Relaxed structures from a DFT study of gaseous CHF2CF2; name: 1,1,2,2-tetrafluoroethyl radical

They can include metastable forms and fragments. An ion may have rearranged or come apart. Learned potentials proposed many of the starting structures.

The neutral form of the molecule with SMILES F[C](F)C(F)F (2 C, 4 F and 1 H atoms, doublet), relaxed in ωB97X-D3(BJ):
7
pbc="F F F"
F 1.541 -1.038 0.082
C 0.873 0.064 -0.231
F 1.4 1.131 0.341
C -0.626 -0.071 -0.112
F -0.998 -0.096 1.2
F -1.217 1 -0.688
H -0.974 -0.99 -0.591

The cation of the molecule with SMILES F[C](F)C(F)F (2 C, 4 F and 1 H atoms, charge +1, singlet), relaxed in ωB97X-D3(BJ):
7
pbc="F F F"
F -1.3 -1.131 -0.66
C -0.85 -0.118 -0.107
F -1.674 0.716 0.289
C 0.684 0.075 0.126
F 0.91 1.381 0.096
F 1.301 -0.567 -0.855
H 0.93 -0.356 1.11

The anion of the molecule with SMILES F[C](F)C(F)F (2 C, 4 F and 1 H atoms, charge -1, singlet), relaxed in ωB97X-D3(BJ):
7
pbc="F F F"
F -1.273 -1.276 0.2
C -0.833 -0.141 -0.577
F -1.554 0.932 0.068
C 0.553 0.071 0.015
F 1.123 1.226 -0.477
F 1.401 -0.955 -0.344
H 0.583 0.142 1.114

The neutral form of the molecule with SMILES F[C]C(F)F (2 C, 3 F and 1 H atoms, singlet), relaxed in ωB97X-D3(BJ):
6
pbc="F F F"
F 1.793 0.505 -0.103
C 1.062 -0.562 0.029
C -0.394 -0.071 0.054
F -0.618 1.049 -0.678
F -1.198 -1.053 -0.411
H -0.645 0.132 1.109

The cation of the molecule with SMILES F[C]C(F)F (2 C, 3 F and 1 H atoms, charge +1, doublet), relaxed in ωB97X-D3(BJ):
6
pbc="F F F"
F 1.969 0.053 0.178
C 1 -0.595 -0.15
C -0.516 0.024 0.013
F -0.425 1.232 -0.508
F -1.338 -0.748 -0.637
H -0.688 0.034 1.103

The anion of the molecule with SMILES F[C]C(F)F (2 C, 3 F and 1 H atoms, charge -1, doublet), relaxed in ωB97X-D3(BJ):
6
pbc="F F F"
F 1.797 0.442 0.527
C 1.07 -0.532 -0.256
C -0.332 -0.089 -0.036
F -0.723 1.049 -0.804
F -1.23 -1.067 -0.429
H -0.581 0.196 0.998
